Relaxed surfaces of La5Ti3Al3O18 (P-1)

Miller indices refer to the conventional cell with roughly a = 9.4 Å, b = 9.4 Å, c = 9.4 Å, alpha = 80.4°, beta = 120.0°, gamma = 80.4°. A slab's termination, or an adsorbate's site, needn't be the most stable one. Unless it was free, the lattice is the bulk crystal's, which may come from another functional.

A (10-1) slab (12 Al, 20 La, 72 O and 12 Ti atoms), relaxed in r2SCAN with the first 47 atoms held:
116
Lattice="9.3968 0 0 3.1175 8.8716 0 0 0 31.9229" pbc="T T F"
O 1.615 1.117 13.217
O 9.156 3.14 13.199
O 4.724 3.226 13.18
O 6.094 7.656 13.229
O 6.45 1.221 13.298
O 3.388 5.737 13.328
O 7.82 5.651 13.347
O 10.929 7.761 13.311
Ti 8.821 4.432 14.511
Ti 2.359 0.104 14.622
O 4.118 0.9 14.561
La 8.622 1.129 14.613
Al 5.474 2.228 14.608
La 5.537 5.534 14.597
Al 2.357 6.627 14.607
La 8.658 7.7 14.62
O 6.912 3.487 14.668
O 10.278 5.5 14.686
O 3.773 7.946 14.697
O 6.21 7.62 15.932
O 10.82 7.676 15.95
O 6.389 1.201 15.954
O 4.664 3.209 16.003
O 9.266 3.204 15.973
O 3.253 5.723 16.027
O 1.732 1.109 16.092
O 8.002 5.619 16.057
O 8.777 0.959 17.213
Ti 3.884 4.397 17.238
Al 0.802 2.222 17.328
La 7.078 3.334 17.275
O 5.646 5.377 17.309
La 10.189 5.528 17.304
Al 7.059 6.658 17.328
O 8.472 7.939 17.347
Ti 7.117 0.047 17.419
La 3.922 1.11 17.382
O 2.223 3.485 17.444
La 3.928 7.788 17.353
O 9.268 3.335 18.565
O 10.865 7.592 18.63
O 6.116 7.696 18.6
O 1.734 1.24 18.684
O 6.336 1.235 18.654
O 4.612 3.243 18.703
O 3.298 5.639 18.707
O 7.908 5.696 18.725
O 1.605 1.104 7.834
O 9.392 3.298 8.025
O 6.443 7.412 8.082
O 6.548 0.863 8.224
O 3.237 5.176 8.263
La 8.745 1.138 8.889
La 2.341 3.161 8.894
Ti 5.48 8.752 8.89
O 10.064 5.768 8.968
O 6.866 3.496 9.14
O 3.75 7.75 9.117
La 8.582 7.803 9.127
O 4.029 1.082 9.162
La 5.36 5.527 9.243
Al 5.648 2.069 9.261
Ti 8.736 4.387 9.286
Al 2.362 6.429 9.311
O 4.543 3.319 10.299
O 10.861 7.884 10.312
O 7.723 5.717 10.369
O 1.584 1.179 10.519
O 9.235 3.258 10.608
O 3.188 5.746 10.746
O 6.116 7.808 10.664
O 6.233 1.301 10.775
La 3.825 1.159 11.763
O 2.285 3.316 11.822
Al 7.045 6.667 11.846
La 3.933 7.803 11.814
O 8.742 0.963 11.908
Al 10.177 2.234 11.869
La 6.981 3.366 11.883
O 5.617 5.4 11.896
Ti 10.207 8.789 11.858
Ti 3.69 4.432 12.001
O 8.455 7.935 11.966
Al 5.475 2.26 19.93
La 2.349 3.328 19.925
O 10.326 5.356 19.926
Ti 8.632 4.392 19.999
Al 2.375 6.623 20.05
La 8.638 7.772 19.967
O 4.205 0.919 20.063
La 5.422 5.634 20.052
O 3.868 7.767 20.063
Ti 5.356 8.813 20.128
O 6.876 3.477 20.252
O 4.5 3.11 21.308
O 10.799 7.552 21.312
O 6.315 7.655 21.273
O 3.101 5.401 21.426
O 8.123 5.847 21.371
O 1.894 1.264 21.51
O 9.395 3.419 21.494
O 6.303 0.875 22.203
Al 0.878 2.276 22.501
O 5.601 5.257 22.597
Ti 4.019 4.14 22.723
Ti 10.927 8.788 22.686
La 10.177 5.588 22.829
Al 7.069 6.293 22.841
La 3.987 0.801 22.879
La 7.079 3.2 22.901
O 2.131 3.422 23.127
O 8.942 1.378 23.201
O 8.094 5.017 23.744
O 7.314 7.743 23.734
O 4.837 2.985 23.856
O 10.669 7.635 23.935
